Relaxed structures from a DFT study of interstitial H near the interface of amorphous Al2O3 on amorphous SiO2

They can include metastable forms and reference structures, such as a clean host or a free molecule. Learned potentials proposed many of the starting structures, and made any amorphous part.

A periodic cell (Al52HO148Si35, charge -1), relaxed in r2SCAN:
236
Lattice="11 0 0 0 11 0 0 0 24.3453" pbc="T T T"
Al 2.395 8.425 0.043
Al 5.383 1.01 0.102
Al 2.502 2.892 0.125
O 2.882 6.343 0.211
Si 7.123 7.428 0.237
O 1.042 1.943 0.355
Si 8.901 5.17 0.405
O 4.197 8.719 0.363
O 4.094 2.165 0.483
Al 5.995 4.825 0.567
O 2.384 10.312 0.593
Al 0.864 0.207 0.746
Al 10.517 2.811 0.824
O 7.647 4.355 1.122
O 9.455 1.529 1.173
O 6.065 6.551 1.17
Al 9.846 7.776 1.231
O 8.084 8.323 1.242
Al 3.836 10.033 1.6
O 5.146 0.207 1.723
O 9.524 6.053 1.656
O 1.862 8.011 1.693
O 2.632 3.67 1.763
Al 2.376 6.331 1.929
O 5.433 4.112 2.062
Al 4.177 2.941 2.158
O 10.911 3.537 2.392
Al 8.502 1.267 2.55
O 0.615 10.858 2.502
O 10.509 8.535 2.61
Al 7.404 9.093 2.825
O 7.492 10.836 2.781
O 1.182 5.534 2.933
Al 5.422 6.777 2.906
Al 1.254 9.19 2.878
Al 7.126 4.113 2.979
Al 10.313 5.144 2.98
O 5.795 8.464 2.958
O 7.08 2.273 3.082
Al 1.512 3.678 3.181
O 3.676 6.439 3.183
O 3.069 9.874 3.174
Al 5.922 0.863 3.252
O 4.412 1.994 3.622
O 8.75 4.383 3.676
Al 0.307 0.87 3.91
O 1.643 1.991 3.895
O 6.356 5.611 3.915
O 9.588 1.355 3.956
O 8.376 8.379 4.083
O 10.167 6.259 4.324
Al 10.189 7.988 4.33
O 2.744 4.069 4.431
O 0.978 8.538 4.515
Al 3.858 10.265 4.687
O 5.538 10.828 4.669
Al 3.007 5.755 4.778
Al 3.146 2.331 4.975
Al 9.122 5.181 5.336
Al 9.394 2.371 5.396
O 10.851 3.328 5.393
O 0.23 10.887 5.441
O 2.983 0.518 5.592
O 3.544 8.783 5.618
Al 6.208 5.933 5.745
O 4.392 5.707 5.808
Al 7.871 8.208 5.793
O 8.351 3.64 6.04
O 7.99 6.382 5.992
Al 1.856 8.31 5.981
O 1.975 6.573 6.143
O 7.956 10.034 6.102
Al 6.484 0.021 6.218
O 6.09 7.721 6.158
O 9.826 8.343 6.175
Al 9.678 10.422 6.43
Al 1.579 0.139 6.573
O 6.537 1.66 6.601
O 9.479 1.231 6.723
O 3.522 2.946 6.665
O 10.277 5.474 6.727
Al 4.706 8.497 6.901
Al 10.981 3.928 7.008
O 6.084 4.59 7.007
Al 7.093 3.162 7.141
O 5.568 9.985 7.244
Al 4.32 4.545 7.251
O 1.659 9.506 7.346
Al 9.795 6.914 7.606
O 1.25 1.45 7.679
O 1.552 4.224 7.657
Al 1.825 5.936 7.89
Al 2.513 2.792 8.231
O 10.097 10.478 8.175
Al 10.492 1.312 8.321
O 3.549 5.88 8.322
O 10.117 3.111 8.351
O 0.431 6.981 8.45
O 8.725 8.127 8.496
O 3.957 8.751 8.522
O 8.686 5.701 8.733
O 7.347 3.298 8.939
O 4.234 3.604 8.946
Al 2.388 9.38 9.018
Al 5.672 9.62 8.988
Al 8.899 9.718 9.217
Al 8.967 4.052 9.319
O 7.286 10.406 9.308
Al 7.711 7.003 9.391
O 6.183 7.924 9.581
O 5.009 0.124 9.697
Al 5.811 3.663 9.805
O 1.898 2.719 9.91
O 2.384 10.863 9.954
Al 3.693 5.342 10.119
O 1.724 5.459 10.086
O 10.796 1.042 10.162
Al 0.635 6.882 10.236
O 1.851 8.21 10.312
O 5.584 5.305 10.361
Al 6.625 0.665 10.5
Al 1.546 1.243 10.811
O 9.484 9.88 10.826
O 8.254 1.233 10.92
O 9.781 4.164 10.856
O 5.876 2.422 11.073
O 7.733 6.751 11.12
O 3.954 6.871 11.119
Al 3.988 10.834 11.105
Si 9.617 0.426 11.201
Al 1.473 3.962 11.226
Al 5.815 6.993 11.19
O 10.261 7.268 11.152
O 3.281 4.16 11.634
Si 2.881 7.982 11.639
O 3.637 9.33 11.868
O 5.752 10.956 11.924
O 3.033 0.977 12.058
Si 9.007 7.085 12.135
O 0.909 2.389 12.167
O 7.571 3.994 12.153
Si 9.152 4.299 12.351
O 0.864 4.996 12.514
Si 6.403 3 12.561
O 10.174 0.632 12.704
O 5.968 7.86 12.701
O 1.939 7.387 12.789
O 9.224 5.755 13.017
O 8.534 8.254 13.132
Si 3.672 4.044 13.236
Si 10.762 2.028 13.304
O 5.282 3.927 13.267
O 9.684 3.196 13.366
Si 6.059 0.287 13.484
O 6.806 1.74 13.486
Si 1.572 5.971 13.567
Si 3.198 1.109 13.697
Si 7.025 8.463 13.755
O 3.103 2.702 13.965
O 3.028 5.315 13.993
O 6.916 10.08 14.054
O 4.616 0.504 14.174
O 2.081 0.226 14.441
O 0.161 1.809 14.837
O 0.606 6.257 14.784
O 6.837 7.792 15.191
Si 1.024 0.677 15.602
O 0.136 10.483 16.16
Si 10.954 6.465 16.263
O 10.512 8.026 16.308
O 9.773 5.46 16.605
O 1.86 1.327 16.794
Si 6.904 7.911 16.809
Si 10.7 9.324 17.219
O 7.01 9.518 17.213
O 1.22 6.285 17.265
O 5.533 7.204 17.335
O 8.102 7.056 17.356
O 8.275 1.078 17.585
O 1.751 3.741 17.676
O 8.523 3.811 17.829
O 3.303 8.286 17.916
Si 8.708 5.594 17.978
Si 1.908 2.218 18.124
O 9.419 9.797 18.06
Si 7.988 10.525 18.061
Si 1.908 5.241 18.257
O 3.481 5.657 18.292
Si 4.302 7.064 18.323
O 0.803 9.053 18.355
Si 8.162 2.443 18.535
O 3.345 1.996 18.84
Si 2.273 8.983 18.939
H 7.586 5.517 18.972
O 9.902 6.242 19.01
O 0.801 1.675 19.204
O 6.638 2.239 19.154
O 2.736 10.483 19.227
O 7.33 10.709 19.553
O 1.199 5.225 19.724
Si 3.401 0.771 19.9
O 9.109 2.265 19.895
O 4.735 7.248 19.895
Si 6.421 0.943 20.108
O 4.905 0.424 20.222
Si 10.736 5.733 20.264
O 2.329 8.111 20.314
Si 0.857 1.358 20.81
O 9.774 4.631 20.964
Si 3.642 7.519 21.056
O 2.446 1.18 21.177
Si 9.646 3.074 21.194
O 0.034 0.065 21.312
O 0.066 6.707 21.499
O 6.694 1.355 21.628
O 0.149 2.573 21.597
O 3.338 6.205 21.934
O 4.264 8.632 22.061
O 9.951 8.921 22.116
O 8.665 2.802 22.464
Si 10.132 10.465 22.529
Si 0.045 7.83 22.623
O 8.698 0.179 22.72
Si 7.771 1.497 22.797
O 1.54 8.37 22.924
O 2.478 4.071 23.257
Si 3.413 5.369 23.301
Si 5.044 9.158 23.333
O 5.123 10.728 23.355
O 6.459 8.374 23.498
O 4.949 4.915 23.595
O 8.008 6.249 23.873
O 10.823 10.465 23.982
O 10.526 7.357 24.087
O 6.922 1.714 24.164
O 10.025 4.201 24.231

A periodic cell (Al52HO148Si35, charge -1), relaxed in r2SCAN:
236
Lattice="11 0 0 0 11 0 0 0 24.3453" pbc="T T T"
Al 2.399 8.41 0.03
Al 5.379 1.007 0.131
Al 2.503 2.898 0.126
O 2.893 6.348 0.2
Si 7.109 7.408 0.239
O 1.046 1.944 0.362
Si 8.902 5.163 0.409
O 4.203 8.709 0.398
O 4.083 2.157 0.492
Al 6.008 4.81 0.572
O 2.391 10.305 0.583
Al 0.878 0.206 0.756
Al 10.521 2.809 0.837
O 7.659 4.343 1.137
O 9.449 1.536 1.177
O 6.059 6.536 1.181
Al 9.834 7.778 1.219
O 8.068 8.313 1.237
Al 3.83 10.027 1.611
O 5.135 0.204 1.744
O 9.528 6.055 1.652
O 1.848 8 1.679
O 2.636 3.682 1.761
Al 2.38 6.324 1.925
O 5.44 4.097 2.063
Al 4.174 2.938 2.166
O 10.911 3.533 2.402
O 0.621 10.85 2.504
Al 8.501 1.26 2.555
O 10.503 8.528 2.601
Al 7.399 9.084 2.829
O 7.49 10.828 2.782
O 1.18 5.532 2.924
Al 5.422 6.767 2.915
Al 1.249 9.177 2.875
Al 7.13 4.102 2.987
Al 10.315 5.145 2.978
O 5.792 8.454 2.97
O 7.083 2.265 3.101
Al 1.513 3.676 3.181
O 3.674 6.431 3.185
O 3.061 9.858 3.178
Al 5.921 0.86 3.266
O 4.414 1.995 3.63
O 8.755 4.38 3.677
Al 0.313 0.864 3.913
O 1.652 1.982 3.879
O 6.358 5.598 3.92
O 9.591 1.34 3.958
O 8.375 8.364 4.079
O 10.17 6.251 4.326
Al 10.188 7.98 4.327
O 2.739 4.064 4.434
O 0.977 8.522 4.511
Al 3.857 10.252 4.688
O 5.536 10.818 4.675
Al 3.01 5.748 4.785
Al 3.144 2.323 4.975
Al 9.124 5.168 5.335
Al 9.4 2.344 5.408
O 10.868 3.28 5.405
O 0.232 10.875 5.441
O 2.981 0.508 5.588
O 3.547 8.769 5.618
Al 6.212 5.918 5.75
O 4.397 5.691 5.811
Al 7.873 8.194 5.791
O 8.361 3.623 6.04
O 7.996 6.369 6
Al 1.857 8.297 5.978
O 1.979 6.561 6.146
O 6.093 7.707 6.148
O 7.96 10.017 6.1
Al 6.489 0.006 6.221
O 9.829 8.332 6.171
Al 9.682 10.397 6.437
Al 1.581 0.127 6.573
O 6.543 1.646 6.597
O 9.477 1.204 6.735
O 3.522 2.931 6.664
O 10.288 5.449 6.717
Al 4.713 8.483 6.899
Al 10.987 3.902 7.012
O 6.09 4.571 7.006
Al 7.103 3.145 7.142
O 5.58 9.967 7.248
Al 4.326 4.523 7.251
O 1.664 9.494 7.341
Al 9.801 6.885 7.602
O 1.254 1.432 7.684
O 1.555 4.205 7.663
Al 1.826 5.916 7.895
Al 2.517 2.772 8.234
O 10.108 10.453 8.181
Al 10.497 1.287 8.33
O 3.55 5.848 8.322
O 10.122 3.086 8.355
O 0.429 6.954 8.453
O 8.747 8.1 8.502
O 3.964 8.732 8.518
O 8.7 5.672 8.728
O 7.355 3.272 8.941
O 4.242 3.572 8.945
Al 2.4 9.376 9.01
Al 5.687 9.59 8.991
Al 8.92 9.687 9.23
Al 8.976 4.026 9.323
O 7.303 10.367 9.321
Al 7.73 6.974 9.39
O 6.197 7.883 9.555
O 5.03 0.097 9.699
Al 5.817 3.624 9.81
O 1.904 2.702 9.915
O 2.402 10.858 9.945
Al 3.7 5.308 10.111
O 1.721 5.442 10.097
O 10.808 1.017 10.171
Al 0.631 6.87 10.242
O 1.851 8.2 10.287
O 5.59 5.266 10.36
Al 6.642 0.625 10.513
Al 1.557 1.224 10.815
O 9.508 9.849 10.839
O 8.27 1.198 10.933
O 9.796 4.136 10.859
O 5.888 2.378 11.074
O 7.742 6.712 11.116
O 3.962 6.85 11.072
Al 4.005 10.823 11.107
Si 9.635 0.396 11.215
Al 1.479 3.944 11.23
Al 5.822 6.958 11.166
O 10.264 7.243 11.178
O 3.294 4.136 11.63
Si 2.902 7.965 11.595
O 3.649 9.31 11.839
O 5.76 10.923 11.934
O 3.032 0.945 12.073
O 7.58 3.947 12.146
O 0.919 2.371 12.171
Si 8.997 7.053 12.155
Si 9.157 4.264 12.349
O 0.884 4.964 12.538
Si 6.422 2.944 12.564
O 10.198 0.604 12.717
O 1.962 7.366 12.74
O 5.946 7.839 12.654
O 9.231 5.713 13.023
Si 3.695 4.018 13.23
O 8.494 8.186 13.172
Si 10.778 2.007 13.31
O 5.301 3.873 13.267
O 9.688 3.164 13.369
Si 6.069 0.232 13.501
O 6.831 1.685 13.49
Si 1.626 5.965 13.535
Si 3.209 1.094 13.712
Si 6.962 8.375 13.789
O 3.105 2.69 13.966
O 3.07 5.306 13.978
O 6.887 10.007 14.08
O 4.626 0.493 14.179
O 2.098 0.231 14.491
O 0.177 1.818 14.849
O 0.686 6.333 14.754
O 6.647 7.652 15.166
Si 1.045 0.709 15.642
Si 0.05 6.543 16.213
O 0.153 10.54 16.239
O 9.822 5.521 16.449
O 10.621 8.08 16.361
H 8.438 8.186 16.51
O 1.865 1.389 16.832
Si 7.033 7.86 16.795
O 1.221 6.281 17.278
O 5.462 7.465 17.316
Si 10.671 9.393 17.285
O 6.863 9.567 17.372
O 8.201 1.15 17.643
O 7.527 6.372 17.551
O 1.848 3.788 17.736
Si 8.819 5.487 17.744
O 8.416 3.901 17.983
O 3.185 8.372 17.965
O 9.365 9.877 18.069
Si 7.897 10.555 18.101
Si 1.95 2.257 18.172
Si 1.95 5.297 18.299
Si 4.298 7.225 18.32
O 3.489 5.782 18.364
O 0.7 9.109 18.492
Si 8.099 2.458 18.632
O 3.377 1.982 18.884
O 9.732 6.136 18.96
Si 2.189 9.024 19.035
O 0.82 1.773 19.261
O 6.593 2.298 19.27
O 2.644 10.516 19.387
O 1.118 5.28 19.707
O 7.363 10.797 19.652
O 9.101 2.319 19.941
O 4.728 7.388 19.91
Si 3.388 0.794 19.986
Si 6.392 0.97 20.2
Si 10.651 5.759 20.234
O 4.888 0.412 20.297
O 2.277 8.103 20.375
Si 0.864 1.441 20.865
O 9.722 4.681 21.002
Si 3.626 7.546 21.074
O 2.452 1.29 21.251
Si 9.616 3.123 21.253
O 0.056 0.137 21.359
O 10.938 6.82 21.395
O 6.64 1.403 21.719
O 0.119 2.638 21.654
O 3.367 6.195 21.92
O 4.184 8.648 22.132
O 9.917 9 22.112
O 8.608 2.874 22.502
Si 10.977 7.868 22.598
Si 10.13 10.527 22.554
O 8.71 0.265 22.745
Si 7.748 1.55 22.859
O 1.483 8.341 22.945
O 2.483 4.075 23.255
Si 3.429 5.367 23.296
Si 5.04 9.148 23.365
O 5.159 10.715 23.389
O 6.441 8.335 23.485
O 4.958 4.902 23.599
O 7.977 6.215 23.875
O 10.427 7.353 24.035
O 10.814 10.476 24.008
O 6.914 1.741 24.236
O 10.038 4.202 24.24

A periodic cell (Al52HO148Si35, charge -1), relaxed in r2SCAN:
236
Lattice="11 0 0 0 11 0 0 0 24.3453" pbc="T T T"
Al 5.348 0.968 0.146
Al 2.389 8.374 0.057
Al 2.493 2.886 0.155
O 2.859 6.31 0.197
Si 7.127 7.38 0.258
O 1.05 1.914 0.387
Si 8.898 5.113 0.413
O 4.201 8.65 0.36
O 4.06 2.123 0.519
Al 5.986 4.777 0.574
O 2.418 10.251 0.619
Al 0.92 0.172 0.78
Al 10.51 2.762 0.856
O 7.642 4.318 1.133
O 9.413 1.508 1.183
O 6.052 6.506 1.165
Al 9.845 7.73 1.258
O 8.082 8.266 1.274
O 9.564 5.996 1.639
Al 3.869 9.936 1.649
O 5.144 0.152 1.748
O 1.844 7.948 1.696
O 2.623 3.673 1.783
Al 2.367 6.263 1.94
O 5.427 4.061 2.06
Al 4.156 2.915 2.195
O 10.912 3.504 2.4
O 0.639 10.797 2.517
Al 8.505 1.233 2.589
O 10.509 8.49 2.635
O 7.495 10.799 2.802
Al 5.407 6.739 2.905
O 5.772 8.435 2.928
Al 1.263 9.119 2.911
Al 7.396 9.055 2.861
Al 7.126 4.079 2.995
Al 10.31 5.104 3.007
O 1.179 5.493 2.973
O 7.079 2.236 3.109
Al 1.494 3.631 3.227
O 3.666 6.391 3.176
O 3.08 9.783 3.209
Al 5.92 0.823 3.284
O 4.414 1.946 3.636
O 8.752 4.347 3.68
Al 0.332 0.793 3.94
O 1.65 1.933 3.904
O 6.366 5.586 3.884
O 9.625 1.32 3.967
O 8.368 8.357 4.12
O 10.158 6.232 4.331
O 2.745 4.009 4.448
Al 10.187 7.957 4.374
O 0.991 8.473 4.545
Al 3.868 10.179 4.732
O 5.541 10.763 4.684
Al 2.982 5.707 4.796
Al 3.161 2.268 4.995
Al 9.442 2.356 5.399
O 10.873 3.366 5.359
Al 9.132 5.159 5.363
O 0.254 10.822 5.467
O 2.988 0.45 5.604
O 4.418 5.629 5.738
Al 6.216 5.904 5.726
O 3.548 8.717 5.683
Al 7.884 8.163 5.848
O 8.386 3.603 6.049
O 7.972 6.342 5.954
Al 1.853 8.238 6.03
O 7.967 9.995 6.142
O 1.985 6.509 6.186
O 6.087 7.676 6.21
O 9.843 8.321 6.208
Al 6.485 10.962 6.241
Al 9.692 10.38 6.466
Al 1.603 0.057 6.615
O 6.561 1.611 6.569
O 9.532 1.21 6.717
O 3.595 2.874 6.666
O 10.275 5.479 6.754
Al 0.044 3.956 6.984
O 6.118 4.545 6.966
Al 4.699 8.425 6.99
Al 7.108 3.114 7.115
Al 4.363 4.518 7.213
O 5.566 9.94 7.276
O 1.653 9.43 7.404
O 1.642 4.188 7.586
O 1.29 1.409 7.675
Al 9.875 6.88 7.741
Al 1.915 5.885 8.016
Al 2.562 2.752 8.201
O 3.714 5.938 8.228
O 10.108 10.476 8.209
Al 10.531 1.311 8.312
O 10.178 3.12 8.324
O 8.745 8.118 8.531
O 0.47 6.861 8.597
O 3.959 8.755 8.6
O 8.669 5.692 8.738
O 7.377 3.247 8.911
O 4.292 3.633 8.936
Al 5.674 9.628 9.03
Al 2.358 9.283 9.115
Al 8.982 4.036 9.269
Al 8.923 9.707 9.265
O 7.304 10.409 9.338
Al 7.708 6.995 9.412
O 6.201 7.943 9.628
O 5.024 0.151 9.725
Al 5.868 3.648 9.801
O 1.984 2.671 9.885
O 1.968 5.361 9.861
Al 3.84 5.369 10.038
O 2.366 10.803 10.01
O 10.826 1.088 10.159
O 5.697 5.308 10.33
O 1.899 8.089 10.409
Al 6.654 0.671 10.521
Al 0.728 6.668 10.497
Al 1.57 1.24 10.819
O 9.729 4.159 10.827
O 8.277 1.274 10.945
O 9.502 9.936 10.869
O 5.913 2.429 11.095
Al 1.632 3.991 11.129
O 10.241 7.36 11.073
Al 3.99 10.81 11.113
Si 9.651 0.484 11.204
O 4.037 6.827 11.153
O 7.749 6.777 11.152
Al 5.864 7 11.247
O 3.362 4.134 11.642
Si 2.956 7.929 11.73
O 3.741 9.287 11.853
O 5.805 10.938 11.944
O 0.93 5.456 11.98
O 3.04 0.958 12.086
Si 9.058 7.132 12.112
O 0.974 2.528 12.153
O 7.566 4.028 12.22
Si 9.145 4.33 12.323
Si 6.427 2.99 12.59
O 10.277 0.721 12.679
O 6.021 7.806 12.808
O 2.077 7.405 12.929
O 9.296 5.786 12.978
O 8.593 8.283 13.147
Si 10.835 2.13 13.286
O 5.317 3.895 13.329
Si 3.71 4.072 13.256
O 9.725 3.263 13.358
Si 6.097 0.273 13.498
O 6.857 1.721 13.504
Si 1.487 5.879 13.573
Si 3.243 1.132 13.715
Si 7.102 8.453 13.799
O 3.103 5.386 13.926
O 3.139 2.716 13.989
H 0.976 4.548 14.094
O 6.916 10.058 14.13
O 4.657 0.515 14.189
O 2.143 0.253 14.498
O 0.504 6.733 14.631
O 0.179 1.826 14.829
O 7.066 7.766 15.266
Si 1.039 0.698 15.592
Si 10.888 6.652 16.091
O 0.195 10.45 16.137
O 9.718 5.546 16.388
O 10.22 8.087 16.493
Si 6.85 7.911 16.848
O 1.772 1.356 16.853
O 1.079 6.343 17.148
O 5.357 7.409 17.22
Si 10.646 9.429 17.266
O 7.093 9.489 17.289
O 8.105 1.27 17.594
O 1.669 3.815 17.643
O 7.726 6.784 17.609
Si 8.811 5.602 17.733
O 3.185 8.442 17.948
O 8.181 4.086 17.959
Si 1.83 2.302 18.132
O 9.437 10.103 18.086
Si 7.94 10.668 18.066
Si 1.805 5.338 18.152
O 3.364 5.787 18.172
Si 4.176 7.195 18.262
O 0.688 9.055 18.434
Si 7.982 2.595 18.59
O 3.268 2.076 18.852
O 9.726 6.138 18.969
Si 2.166 9.07 19.022
O 0.722 1.83 19.246
O 6.502 2.364 19.255
O 2.556 10.588 19.33
O 7.245 10.829 19.535
O 1.103 5.356 19.631
O 9.029 2.472 19.85
O 4.667 7.266 19.827
Si 3.297 0.872 19.936
Si 6.309 1.009 20.149
O 4.801 0.474 20.218
Si 10.662 5.805 20.244
O 2.306 8.157 20.359
Si 0.786 1.464 20.841
O 9.743 4.741 21.038
Si 3.628 7.518 21.054
O 2.38 1.344 21.214
Si 9.539 3.183 21.229
O 0.025 0.122 21.298
O 10.966 6.877 21.384
O 6.614 1.331 21.671
O 0.003 2.618 21.651
O 3.334 6.184 21.913
O 4.303 8.598 22.054
O 9.912 9.019 22.137
O 8.47 2.935 22.417
Si 10.136 10.556 22.549
Si 10.995 7.902 22.62
O 8.735 0.335 22.723
Si 7.701 1.564 22.824
O 1.515 8.357 22.936
O 2.481 4.039 23.252
Si 3.411 5.344 23.294
Si 5.059 9.113 23.354
O 5.138 10.685 23.38
O 6.479 8.336 23.511
O 4.947 4.893 23.585
O 8.01 6.202 23.883
O 10.86 10.521 23.974
O 10.465 7.386 24.059
O 6.856 1.741 24.187
O 10.005 4.128 24.221

A periodic cell (Al52HO148Si35, charge +1), relaxed in HSE06:
236
Lattice="11 0 0 0 11 0 0 0 24.3453" pbc="T T T"
Al 2.37 8.411 0.046
Al 5.364 1.003 0.119
Al 2.504 2.902 0.146
O 2.874 6.334 0.203
Si 7.123 7.412 0.259
O 4.17 8.717 0.349
O 1.046 1.952 0.377
Si 8.893 5.148 0.424
O 4.082 2.158 0.51
Al 5.996 4.817 0.594
O 2.345 10.288 0.609
Al 0.844 0.219 0.768
Al 10.52 2.806 0.861
O 9.473 1.517 1.212
O 7.645 4.353 1.159
O 6.063 6.542 1.186
Al 9.851 7.752 1.222
O 8.093 8.298 1.257
O 9.56 6.029 1.649
Al 3.814 10.03 1.595
O 5.136 0.192 1.73
O 1.861 7.988 1.697
O 2.641 3.688 1.776
Al 2.389 6.312 1.932
O 5.438 4.103 2.086
Al 4.176 2.939 2.182
O 10.926 3.549 2.411
O 0.609 10.862 2.522
Al 8.51 1.259 2.582
O 10.52 8.517 2.594
Al 7.417 9.09 2.831
O 7.491 10.833 2.785
Al 5.441 6.769 2.918
Al 1.254 9.191 2.865
Al 7.131 4.104 3.002
Al 10.325 5.143 3.003
O 1.21 5.532 2.977
O 5.821 8.447 2.977
O 7.087 2.265 3.103
Al 1.526 3.679 3.201
O 3.696 6.431 3.174
O 3.067 9.874 3.176
Al 5.927 0.855 3.252
O 4.411 1.979 3.635
O 8.758 4.376 3.706
Al 0.314 0.874 3.933
O 1.647 1.997 3.918
O 6.367 5.606 3.937
O 9.592 1.349 3.991
O 8.401 8.404 4.095
O 10.165 6.266 4.333
Al 10.197 7.995 4.326
O 2.773 4.058 4.445
O 0.967 8.571 4.515
Al 3.028 5.752 4.749
Al 3.86 10.295 4.676
O 5.546 10.829 4.679
Al 3.157 2.335 4.994
Al 9.125 5.192 5.349
Al 9.398 2.381 5.416
O 10.86 3.324 5.422
O 0.242 10.899 5.475
O 2.994 0.536 5.612
O 3.563 8.819 5.627
O 4.395 5.718 5.813
Al 6.213 5.948 5.756
Al 7.886 8.219 5.793
O 7.998 6.395 6.012
Al 1.877 8.343 5.956
O 8.375 3.656 6.091
O 1.986 6.599 6.089
O 7.974 10.039 6.122
Al 6.502 0.032 6.213
O 6.107 7.734 6.184
O 9.832 8.337 6.199
Al 9.689 10.44 6.444
Al 1.594 0.152 6.594
O 6.55 1.67 6.584
O 3.525 2.966 6.71
O 10.294 5.485 6.739
O 9.49 1.243 6.751
Al 4.734 8.544 6.896
Al 10.964 3.927 7.03
O 6.081 4.604 7.024
Al 7.079 3.17 7.137
Al 4.321 4.569 7.254
O 5.606 10.012 7.275
O 1.698 9.511 7.361
Al 9.808 6.933 7.592
O 1.265 1.453 7.717
O 1.532 4.239 7.69
Al 1.826 5.954 7.778
Al 2.498 2.814 8.244
O 10.109 10.485 8.192
Al 10.502 1.312 8.329
O 3.519 5.902 8.313
O 10.128 3.11 8.395
O 0.466 6.96 8.454
O 4.016 8.761 8.544
O 8.768 8.114 8.554
O 8.682 5.696 8.736
O 7.324 3.283 8.949
O 4.233 3.672 9.011
Al 2.439 9.381 9.018
Al 5.704 9.632 9.012
Al 8.92 9.72 9.226
Al 8.933 4.046 9.288
Al 7.726 6.991 9.403
O 7.314 10.404 9.351
O 5.053 0.138 9.745
O 6.233 7.933 9.669
Al 5.819 3.667 9.846
O 1.943 2.712 9.948
O 2.426 10.844 9.988
Al 3.714 5.345 10.091
O 10.825 1.021 10.184
O 1.776 5.436 10.186
Al 0.714 6.862 10.212
O 1.904 8.203 10.322
O 5.636 5.315 10.398
Al 6.664 0.656 10.542
Al 1.574 1.224 10.814
O 9.498 9.859 10.849
O 9.633 4.164 10.882
O 8.288 1.232 10.956
O 3.994 6.854 11.138
Al 4.015 10.824 11.127
Si 9.644 0.409 11.21
O 5.935 2.467 11.158
O 7.829 6.717 11.153
Al 5.837 6.979 11.225
O 10.388 7.242 11.225
Al 1.562 3.94 11.274
Si 2.931 7.975 11.637
O 3.317 4.149 11.742
O 3.7 9.307 11.891
O 5.794 10.947 11.967
O 3.065 0.961 12.091
Si 9.071 7.168 12.09
O 0.933 2.368 12.188
O 7.529 4.07 12.435
Si 9.111 4.207 12.375
O 0.862 4.96 12.554
O 10.183 0.617 12.72
Si 6.378 2.99 12.679
O 2.01 7.369 12.81
O 6.054 7.764 12.78
O 9.316 5.755 13.069
O 8.611 8.237 13.179
Si 10.8 1.99 13.318
Si 3.65 4.004 13.342
O 9.751 3.202 13.411
O 5.252 3.872 13.425
Si 6.078 0.253 13.528
Si 1.6 5.968 13.543
O 6.824 1.708 13.557
Si 3.219 1.073 13.726
H 10.074 5.849 13.714
Si 7.087 8.421 13.812
O 3.072 2.654 14.038
O 2.965 5.268 14.111
O 6.906 10.022 14.113
O 4.636 0.479 14.214
O 2.106 0.174 14.454
O 0.425 6.337 14.624
O 0.161 1.743 14.856
O 7.05 7.721 15.258
Si 1.056 0.626 15.605
Si 10.933 6.519 16.177
O 0.223 10.384 16.153
O 9.735 5.458 16.414
O 10.358 8.004 16.41
O 1.845 1.308 16.805
Si 6.845 7.856 16.855
O 1.182 6.228 17.119
O 5.371 7.315 17.219
Si 10.683 9.344 17.263
O 7.078 9.43 17.281
O 8.149 1.186 17.58
O 7.76 6.735 17.572
O 1.707 3.732 17.657
Si 8.8 5.527 17.757
O 8.174 4.019 17.939
O 3.182 8.319 17.919
O 9.427 9.962 18.035
Si 1.878 2.211 18.122
Si 7.953 10.593 18.06
Si 1.867 5.239 18.192
O 3.418 5.688 18.22
Si 4.203 7.114 18.283
O 0.71 8.972 18.433
Si 8 2.517 18.57
O 3.308 2.002 18.844
O 9.747 6.086 18.949
Si 2.2 8.996 18.999
O 0.755 1.702 19.191
O 6.517 2.281 19.206
O 2.617 10.513 19.239
O 7.278 10.767 19.529
O 1.107 5.305 19.623
O 9.056 2.427 19.814
O 4.703 7.242 19.832
Si 3.33 0.781 19.91
Si 6.329 0.948 20.131
O 4.831 0.392 20.206
Si 10.669 5.758 20.244
O 2.344 8.123 20.352
Si 0.804 1.391 20.8
O 9.735 4.697 21.012
Si 3.668 7.51 21.061
O 2.389 1.221 21.175
Si 9.585 3.131 21.189
O 10.978 0.109 21.293
O 10.981 6.833 21.371
O 6.63 1.334 21.637
O 0.081 2.617 21.551
O 3.373 6.189 21.925
O 4.322 8.613 22.041
O 9.921 8.974 22.115
O 8.568 2.835 22.402
Si 10.106 10.51 22.536
Si 0.003 7.866 22.603
O 8.68 0.232 22.716
Si 7.718 1.516 22.797
O 1.511 8.345 22.922
O 2.496 4.062 23.256
Si 3.429 5.36 23.309
Si 5.049 9.149 23.346
O 5.114 10.72 23.367
O 6.462 8.371 23.531
O 4.959 4.91 23.612
O 7.993 6.223 23.895
O 10.473 7.352 24.041
O 10.823 10.508 23.964
O 6.888 1.734 24.16
O 9.986 4.155 24.232
